Relaxed structures: Sr2Bi2O7

In Sr2Bi2O7, one Sr atom in 8 (site 1 of 2) was replaced by Y or Ba. All runs used one cell of 44 atoms, in which the atoms and the lattice relaxed.

Sr2Bi2O7 (Imma), relaxed in r2SCAN:
{"group": "Imma", "cell": {"a": 7.813, "b": 10.811, "c": 7.892}, "sites": [["Bi", "4b", 0, 0, 0.5], ["Bi", "4c", 0.25, 0.25, 0.25], ["O", "4e", 0, 0.25, 0.1475], ["O", "8h", 0, 0.0949, 0.7253], ["O", "16j", 0.2115, 0.1185, 0.4401], ["Sr", "4a", 0, 0, 0], ["Sr", "4d", 0.25, 0.25, 0.75]]}

Sr2Bi2O7 (Imma), relaxed in r2SCAN+SOC:
{"group": "Imma", "cell": {"a": 7.815, "b": 10.809, "c": 7.889}, "sites": [["Bi", "4b", 0, 0, 0.5], ["Bi", "4c", 0.25, 0.25, 0.25], ["O", "4e", 0, 0.25, 0.147], ["O", "8h", 0, 0.0949, 0.7251], ["O", "16j", 0.2118, 0.1185, 0.4403], ["Sr", "4a", 0, 0, 0], ["Sr", "4d", 0.25, 0.25, 0.75]]}

Sr2Bi2O7 (Imma), relaxed in revPBE0+SOC:
{"group": "Imma", "cell": {"a": 7.81, "b": 10.836, "c": 7.907}, "sites": [["Bi", "4b", 0, 0, 0.5], ["Bi", "4c", 0.25, 0.25, 0.25], ["O", "4e", 0, 0.25, 0.1504], ["O", "8h", 0, 0.094, 0.7234], ["O", "16j", 0.2099, 0.1187, 0.4377], ["Sr", "4a", 0, 0, 0], ["Sr", "4d", 0.25, 0.25, 0.75]]}

Y substituting for Sr (site 1 of 2) in Sr2Bi2O7 (Imma), 1 in 8, relaxed in r2SCAN:
{"group": "P2/m", "cell": {"a": 7.859, "b": 7.785, "c": 10.851, "beta": 90.11}, "sites": [["Bi", "1b", 0, 0.5, 0], ["Bi", "1d", 0.5, 0, 0], ["Bi", "1f", 0, 0.5, 0.5], ["Bi", "1g", 0.5, 0, 0.5], ["Bi", "4o", 0.25, 0.2485, 0.7477], ["O", "2m", 0.1421, 0, 0.7332], ["O", "2m", 0.2535, 0, 0.4157], ["O", "2m", 0.2737, 0, 0.0977], ["O", "2n", 0.224, 0.5, 0.4022], ["O", "2n", 0.2271, 0.5, 0.0958], ["O", "2n", 0.3484, 0.5, 0.7381], ["O", "4o", 0.0579, 0.2883, 0.8786], ["O", "4o", 0.0623, 0.2767, 0.6098], ["O", "4o", 0.4363, 0.2119, 0.8827], ["O", "4o", 0.451, 0.207, 0.6217], ["Sr", "1a", 0, 0, 0], ["Sr", "1e", 0.5, 0.5, 0], ["Sr", "1h", 0.5, 0.5, 0.5], ["Sr", "4o", 0.2481, 0.249, 0.2499], ["Y", "1c", 0, 0, 0.5]]}

Y substituting for Sr (site 1 of 2) in Sr2Bi2O7 (Imma), 1 in 8, relaxed in PBEsol:
{"group": "P2/m", "cell": {"a": 7.839, "b": 7.778, "c": 10.826, "beta": 90.1}, "sites": [["Bi", "1b", 0, 0.5, 0], ["Bi", "1d", 0.5, 0, 0], ["Bi", "1f", 0, 0.5, 0.5], ["Bi", "1g", 0.5, 0, 0.5], ["Bi", "4o", 0.25, 0.2484, 0.7474], ["O", "2m", 0.1399, 0, 0.7304], ["O", "2m", 0.2527, 0, 0.415], ["O", "2m", 0.2723, 0, 0.0984], ["O", "2n", 0.2254, 0.5, 0.4014], ["O", "2n", 0.2283, 0.5, 0.0968], ["O", "2n", 0.3505, 0.5, 0.7368], ["O", "4o", 0.0558, 0.2859, 0.8787], ["O", "4o", 0.0598, 0.2748, 0.6096], ["O", "4o", 0.4384, 0.2142, 0.8828], ["O", "4o", 0.4535, 0.2092, 0.6217], ["Sr", "1a", 0, 0, 0], ["Sr", "1e", 0.5, 0.5, 0], ["Sr", "1h", 0.5, 0.5, 0.5], ["Sr", "4o", 0.2478, 0.249, 0.2502], ["Y", "1c", 0, 0, 0.5]]}

Y substituting for Sr (site 1 of 2) in Sr2Bi2O7 (Imma), 1 in 8, relaxed in r2SCAN+SOC:
{"group": "P2/m", "cell": {"a": 7.857, "b": 7.786, "c": 10.849, "beta": 90.11}, "sites": [["Bi", "1b", 0, 0.5, 0], ["Bi", "1d", 0.5, 0, 0], ["Bi", "1f", 0, 0.5, 0.5], ["Bi", "1g", 0.5, 0, 0.5], ["Bi", "4o", 0.25, 0.2485, 0.7477], ["O", "2m", 0.1417, 0, 0.7328], ["O", "2m", 0.2536, 0, 0.4155], ["O", "2m", 0.2738, 0, 0.0976], ["O", "2n", 0.2239, 0.5, 0.4022], ["O", "2n", 0.2269, 0.5, 0.0958], ["O", "2n", 0.349, 0.5, 0.7381], ["O", "4o", 0.0576, 0.2879, 0.8786], ["O", "4o", 0.062, 0.2765, 0.6098], ["O", "4o", 0.4366, 0.2122, 0.8827], ["O", "4o", 0.4512, 0.2073, 0.6217], ["Sr", "1a", 0, 0, 0], ["Sr", "1e", 0.5, 0.5, 0], ["Sr", "1h", 0.5, 0.5, 0.5], ["Sr", "4o", 0.2481, 0.249, 0.25], ["Y", "1c", 0, 0, 0.5]]}

Y substituting for Sr (site 1 of 2) in Sr2Bi2O7 (Imma), 1 in 8, relaxed in HSE06:
{"group": "P2/m", "cell": {"a": 7.84, "b": 7.747, "c": 10.828, "beta": 90.12}, "sites": [["Bi", "1b", 0, 0.5, 0], ["Bi", "1d", 0.5, 0, 0], ["Bi", "1f", 0, 0.5, 0.5], ["Bi", "1g", 0.5, 0, 0.5], ["Bi", "4o", 0.2499, 0.2485, 0.7478], ["O", "2m", 0.1453, 0, 0.7341], ["O", "2m", 0.2537, 0, 0.4157], ["O", "2m", 0.2748, 0, 0.097], ["O", "2n", 0.2228, 0.5, 0.4029], ["O", "2n", 0.2258, 0.5, 0.0945], ["O", "2n", 0.3454, 0.5, 0.7385], ["O", "4o", 0.0595, 0.2901, 0.8784], ["O", "4o", 0.0641, 0.2783, 0.61], ["O", "4o", 0.4341, 0.21, 0.8827], ["O", "4o", 0.4486, 0.2056, 0.6217], ["Sr", "1a", 0, 0, 0], ["Sr", "1e", 0.5, 0.5, 0], ["Sr", "1h", 0.5, 0.5, 0.5], ["Sr", "4o", 0.2481, 0.2488, 0.25], ["Y", "1c", 0, 0, 0.5]]}

Ba substituting for Sr (site 1 of 2) in Sr2Bi2O7 (Imma), 1 in 8, relaxed in r2SCAN:
{"group": "P2/m", "cell": {"a": 7.935, "b": 7.845, "c": 10.831, "beta": 90.08}, "sites": [["Ba", "1c", 0, 0, 0.5], ["Bi", "1b", 0, 0.5, 0], ["Bi", "1d", 0.5, 0, 0], ["Bi", "1f", 0, 0.5, 0.5], ["Bi", "1g", 0.5, 0, 0.5], ["Bi", "4o", 0.2502, 0.2511, 0.2483], ["O", "2m", 0.1502, 0, 0.2457], ["O", "2m", 0.2744, 0, 0.9073], ["O", "2m", 0.2861, 0, 0.6049], ["O", "2n", 0.2249, 0.5, 0.9056], ["O", "2n", 0.2262, 0.5, 0.5935], ["O", "2n", 0.3545, 0.5, 0.2454], ["O", "4o", 0.0574, 0.2962, 0.3759], ["O", "4o", 0.0616, 0.2883, 0.1164], ["O", "4o", 0.4305, 0.213, 0.3856], ["O", "4o", 0.443, 0.2108, 0.1198], ["Sr", "1a", 0, 0, 0], ["Sr", "1e", 0.5, 0.5, 0], ["Sr", "1h", 0.5, 0.5, 0.5], ["Sr", "4o", 0.2518, 0.2521, 0.7526]]}

Ba substituting for Sr (site 1 of 2) in Sr2Bi2O7 (Imma), 1 in 8, relaxed in PBEsol:
{"group": "P2/m", "cell": {"a": 7.912, "b": 7.838, "c": 10.809, "beta": 90.07}, "sites": [["Ba", "1c", 0, 0, 0.5], ["Bi", "1b", 0, 0.5, 0], ["Bi", "1d", 0.5, 0, 0], ["Bi", "1f", 0, 0.5, 0.5], ["Bi", "1g", 0.5, 0, 0.5], ["Bi", "4o", 0.2503, 0.2511, 0.2484], ["O", "2m", 0.1479, 0, 0.2463], ["O", "2m", 0.2729, 0, 0.9064], ["O", "2m", 0.284, 0, 0.6051], ["O", "2n", 0.2265, 0.5, 0.9049], ["O", "2n", 0.2276, 0.5, 0.5945], ["O", "2n", 0.3568, 0.5, 0.2448], ["O", "4o", 0.0552, 0.2939, 0.3762], ["O", "4o", 0.059, 0.286, 0.1164], ["O", "4o", 0.4337, 0.2153, 0.3854], ["O", "4o", 0.4453, 0.2128, 0.1196], ["Sr", "1a", 0, 0, 0], ["Sr", "1e", 0.5, 0.5, 0], ["Sr", "1h", 0.5, 0.5, 0.5], ["Sr", "4o", 0.2519, 0.252, 0.7525]]}

Ba substituting for Sr (site 1 of 2) in Sr2Bi2O7 (Imma), 1 in 8, relaxed in r2SCAN+SOC:
{"group": "P2/m", "cell": {"a": 7.931, "b": 7.847, "c": 10.828, "beta": 90.08}, "sites": [["Ba", "1c", 0, 0, 0.5], ["Bi", "1b", 0, 0.5, 0], ["Bi", "1d", 0.5, 0, 0], ["Bi", "1f", 0, 0.5, 0.5], ["Bi", "1g", 0.5, 0, 0.5], ["Bi", "4o", 0.2502, 0.2511, 0.2483], ["O", "2m", 0.1497, 0, 0.2456], ["O", "2m", 0.2745, 0, 0.9072], ["O", "2m", 0.2862, 0, 0.6048], ["O", "2n", 0.2248, 0.5, 0.9056], ["O", "2n", 0.2261, 0.5, 0.5936], ["O", "2n", 0.355, 0.5, 0.2454], ["O", "4o", 0.0571, 0.2959, 0.3758], ["O", "4o", 0.0613, 0.288, 0.1164], ["O", "4o", 0.4308, 0.2133, 0.3856], ["O", "4o", 0.4432, 0.2112, 0.1198], ["Sr", "1a", 0, 0, 0], ["Sr", "1e", 0.5, 0.5, 0], ["Sr", "1h", 0.5, 0.5, 0.5], ["Sr", "4o", 0.2518, 0.2521, 0.7526]]}

Ba substituting for Sr (site 1 of 2) in Sr2Bi2O7 (Imma), 1 in 8, relaxed in revPBE0+SOC:
{"group": "P2/m", "cell": {"a": 7.952, "b": 7.841, "c": 10.851, "beta": 90.09}, "sites": [["Ba", "1c", 0, 0, 0.5], ["Bi", "1b", 0, 0.5, 0], ["Bi", "1d", 0.5, 0, 0], ["Bi", "1f", 0, 0.5, 0.5], ["Bi", "1g", 0.5, 0, 0.5], ["Bi", "4o", 0.2502, 0.2511, 0.2485], ["O", "2m", 0.1528, 0, 0.246], ["O", "2m", 0.2764, 0, 0.9081], ["O", "2m", 0.2876, 0, 0.6032], ["O", "2n", 0.2229, 0.5, 0.9063], ["O", "2n", 0.2242, 0.5, 0.5927], ["O", "2n", 0.3513, 0.5, 0.2459], ["O", "4o", 0.0601, 0.2969, 0.3764], ["O", "4o", 0.064, 0.2901, 0.1166], ["O", "4o", 0.4289, 0.2112, 0.385], ["O", "4o", 0.4404, 0.2093, 0.1198], ["Sr", "1a", 0, 0, 0], ["Sr", "1e", 0.5, 0.5, 0], ["Sr", "1h", 0.5, 0.5, 0.5], ["Sr", "4o", 0.2518, 0.2519, 0.7525]]}

Ba substituting for Sr (site 1 of 2) in Sr2Bi2O7 (Imma), 1 in 8, relaxed in HSE06:
{"group": "P2/m", "cell": {"a": 7.915, "b": 7.804, "c": 10.798, "beta": 90.09}, "sites": [["Ba", "1c", 0, 0, 0.5], ["Bi", "1b", 0, 0.5, 0], ["Bi", "1d", 0.5, 0, 0], ["Bi", "1f", 0, 0.5, 0.5], ["Bi", "1g", 0.5, 0, 0.5], ["Bi", "4o", 0.2502, 0.2511, 0.2485], ["O", "2m", 0.1528, 0, 0.246], ["O", "2m", 0.2757, 0, 0.9078], ["O", "2m", 0.287, 0, 0.6037], ["O", "2n", 0.2235, 0.5, 0.9061], ["O", "2n", 0.2248, 0.5, 0.593], ["O", "2n", 0.3515, 0.5, 0.2458], ["O", "4o", 0.0597, 0.2969, 0.3763], ["O", "4o", 0.0636, 0.2899, 0.1166], ["O", "4o", 0.4291, 0.2113, 0.3852], ["O", "4o", 0.4408, 0.2094, 0.1198], ["Sr", "1a", 0, 0, 0], ["Sr", "1e", 0.5, 0.5, 0], ["Sr", "1h", 0.5, 0.5, 0.5], ["Sr", "4o", 0.2518, 0.2519, 0.7525]]}
